Relaxed structures from a DFT study of these cases:
- interstitial N in Co (Fm-3m); ferromagnetic
- a neutral Co vacancy in Co (Fm-3m); ferromagnetic
- N trapped at a vacancy in Co (Fm-3m); ferromagnetic
- N migration by the interstitial mechanism in Co (Fm-3m); ferromagnetic

They can include metastable forms, forms that only their symmetry keeps from distorting, and reference structures, such as a clean host or a free molecule. Many lattices were held, and may come from another functional. Learned potentials proposed many of the starting structures, and made any amorphous part.

A supercell (108 Co and 1 N atoms, net moment 179.9 μB), relaxed in RPBE:
109
Lattice="0 -10.6606 0 -10.6606 0 0 0 0 -10.6606" pbc="T T T"
N -8.883 -8.884 -8.884
Co -7.015 -8.884 -8.884
Co -3.553 -8.884 -8.884
Co -0.091 -8.884 -8.884
Co -5.322 -7.1 -8.884
Co -1.784 -7.1 -8.884
Co -8.883 -7.015 -8.884
Co -7.099 -5.323 -8.884
Co -3.553 -5.322 -8.884
Co -0.007 -5.323 -8.883
Co -8.883 -3.554 -8.884
Co -5.321 -3.554 -8.884
Co -1.785 -3.554 -8.884
Co -7.099 -1.785 -8.884
Co -3.553 -1.786 -8.884
Co -0.008 -1.784 -8.884
Co -8.883 -0.092 -8.884
Co -5.323 -0.008 -8.883
Co -1.784 -0.008 -8.884
Co -5.322 -8.884 -7.099
Co -1.784 -8.884 -7.099
Co -7.073 -7.074 -7.073
Co -3.553 -7.107 -7.107
Co -0.033 -7.074 -7.073
Co -8.883 -5.323 -7.099
Co -5.323 -5.324 -7.104
Co -1.784 -5.324 -7.104
Co -7.106 -3.554 -7.107
Co -3.553 -3.554 -7.104
Co 0 -3.554 -7.107
Co -8.883 -1.785 -7.099
Co -5.323 -1.784 -7.104
Co -1.783 -1.784 -7.104
Co -7.073 -0.034 -7.073
Co -3.553 -0.001 -7.107
Co -0.033 -0.034 -7.073
Co -8.883 -8.884 -7.015
Co -7.099 -8.884 -5.323
Co -3.553 -8.884 -5.322
Co -0.008 -8.884 -5.323
Co -8.883 -7.1 -5.323
Co -5.323 -7.105 -5.323
Co -1.784 -7.104 -5.323
Co -7.104 -5.324 -5.323
Co -3.553 -5.329 -5.329
Co -0.003 -5.324 -5.324
Co -8.883 -3.554 -5.322
Co -5.328 -3.554 -5.329
Co -1.778 -3.554 -5.329
Co -7.104 -1.784 -5.323
Co -3.553 -1.779 -5.329
Co -0.003 -1.784 -5.323
Co -8.883 -0.008 -5.323
Co -5.323 -0.004 -5.324
Co -1.784 -0.004 -5.323
Co -8.883 -8.884 -3.554
Co -5.321 -8.884 -3.554
Co -1.785 -8.884 -3.554
Co -7.106 -7.107 -3.553
Co -3.553 -7.104 -3.553
Co 0 -7.107 -3.554
Co -8.883 -5.322 -3.554
Co -5.328 -5.329 -3.553
Co -1.778 -5.329 -3.553
Co -7.103 -3.554 -3.553
Co -3.553 -3.554 -3.553
Co -0.003 -3.554 -3.553
Co -8.883 -1.786 -3.554
Co -5.328 -1.779 -3.553
Co -1.778 -1.779 -3.553
Co -7.106 -0.001 -3.554
Co -3.553 -0.004 -3.554
Co 0 -0.001 -3.553
Co -7.099 -8.884 -1.784
Co -3.553 -8.884 -1.785
Co -0.007 -8.884 -1.784
Co -8.883 -7.1 -1.784
Co -5.323 -7.104 -1.784
Co -1.783 -7.104 -1.784
Co -7.104 -5.324 -1.784
Co -3.553 -5.329 -1.779
Co -0.003 -5.324 -1.784
Co -8.883 -3.554 -1.785
Co -5.328 -3.554 -1.778
Co -1.778 -3.554 -1.778
Co -7.104 -1.784 -1.784
Co -3.553 -1.779 -1.778
Co -0.003 -1.784 -1.784
Co -8.883 -0.008 -1.784
Co -5.323 -0.004 -1.784
Co -1.783 -0.004 -1.784
Co -8.883 -8.884 -0.092
Co -5.323 -8.884 -0.008
Co -1.784 -8.884 -0.008
Co -7.073 -7.074 -0.034
Co -3.553 -7.107 -0.001
Co -0.033 -7.074 -0.034
Co -8.883 -5.323 -0.008
Co -5.323 -5.324 -0.003
Co -1.784 -5.324 -0.003
Co -7.106 -3.554 -0.001
Co -3.553 -3.554 -0.004
Co 0 -3.554 -0.001
Co -8.883 -1.784 -0.008
Co -5.323 -1.784 -0.003
Co -1.783 -1.784 -0.003
Co -7.072 -0.034 -0.034
Co -3.553 -0.001 -0.001
Co -0.033 -0.034 -0.034

A supercell (107 Co and 1 N atoms, net moment 178.9 μB), relaxed in RPBE:
108
Lattice="0 -10.6606 0 -10.6606 0 0 0 0 -10.6606" pbc="T T T"
Co -8.856 -10.631 -8.856
Co -1.805 -10.631 -8.856
Co -7.102 -8.878 -8.883
Co -3.559 -8.878 -8.883
Co 0 -8.902 -8.898
Co -8.886 -7.109 -8.886
Co -5.33 -7.11 -8.886
Co -1.775 -7.109 -8.886
Co -7.105 -5.339 -8.883
Co -3.556 -5.339 -8.883
Co 0 -5.335 -8.882
Co -8.851 -3.581 -8.851
Co -5.33 -3.552 -8.886
Co -1.81 -3.581 -8.85
Co -7.102 -1.777 -8.878
Co -3.559 -1.777 -8.878
Co -5.33 -0.001 -8.886
Co 0 -1.751 -8.819
Co -7.108 -10.656 -7.108
Co -3.553 -10.656 -7.108
Co 0 -10.653 -7.111
Co -8.883 -8.878 -7.102
Co -5.33 -8.882 -7.11
Co -1.778 -8.878 -7.102
Co -7.107 -7.108 -7.107
Co -3.554 -7.108 -7.107
Co 0 -7.12 -7.116
Co -8.883 -5.338 -7.105
Co -5.33 -5.333 -7.109
Co -1.777 -5.339 -7.105
Co -7.101 -3.558 -7.101
Co -3.56 -3.558 -7.101
Co 0 -3.552 -7.111
Co -8.878 -1.777 -7.102
Co -5.33 -1.776 -7.101
Co -1.782 -1.777 -7.102
Co -5.33 -10.655 -5.33
Co -7.11 -8.882 -5.33
Co -3.551 -8.882 -5.33
Co 0 -8.882 -5.33
Co -8.886 -7.11 -5.33
Co -5.33 -7.11 -5.33
Co -1.774 -7.11 -5.33
Co -7.109 -5.333 -5.33
Co -3.551 -5.333 -5.33
Co 0 -5.337 -5.33
Co -8.886 -3.552 -5.33
Co -5.33 -3.558 -5.33
Co -1.774 -3.552 -5.33
Co -7.101 -1.776 -5.33
Co -3.56 -1.776 -5.33
Co 0 -1.776 -5.33
Co -8.886 -0.001 -5.33
Co -1.774 -0.001 -5.33
Co -7.107 -10.656 -3.553
Co -3.553 -10.656 -3.553
Co -8.883 -8.878 -3.559
Co -5.33 -8.882 -3.551
Co -1.778 -8.878 -3.559
Co -7.107 -7.108 -3.554
Co -3.554 -7.108 -3.554
Co -8.883 -5.338 -3.556
Co -5.33 -5.333 -3.551
Co -1.777 -5.338 -3.556
Co -7.101 -3.557 -3.56
Co -3.56 -3.557 -3.56
Co -8.878 -1.777 -3.559
Co -5.33 -1.776 -3.56
Co -1.782 -1.777 -3.559
Co 0 -10.653 -3.55
Co 0 -7.12 -3.545
Co 0 -3.551 -3.549
Co -8.856 -10.631 -1.805
Co -1.805 -10.631 -1.805
Co -7.102 -8.878 -1.778
Co -3.559 -8.878 -1.778
Co 0 -8.903 -1.762
Co -8.886 -7.109 -1.775
Co -5.33 -7.11 -1.774
Co -1.775 -7.109 -1.775
Co -7.105 -5.339 -1.777
Co -3.556 -5.339 -1.777
Co 0 -5.335 -1.778
Co -8.85 -3.581 -1.81
Co -5.33 -3.552 -1.774
Co -1.81 -3.581 -1.81
Co -7.101 -1.777 -1.782
Co -3.559 -1.777 -1.782
Co 0 -1.751 -1.841
Co -5.33 -0.001 -1.774
Co -7.111 -10.653 0
Co -3.55 -10.653 0
Co -8.898 -8.902 0
Co -5.33 -8.882 0
Co -1.762 -8.903 0
Co -7.116 -7.12 0
Co -3.544 -7.12 0
Co 0 -7.118 0
Co -8.882 -5.335 0
Co -5.33 -5.337 0
Co -1.778 -5.335 0
Co -7.111 -3.552 0
Co -3.549 -3.552 0
Co 0 -3.61 0
Co -8.819 -1.752 0
Co -5.33 -1.776 0
Co -1.842 -1.752 0
N 0 -1.758 0
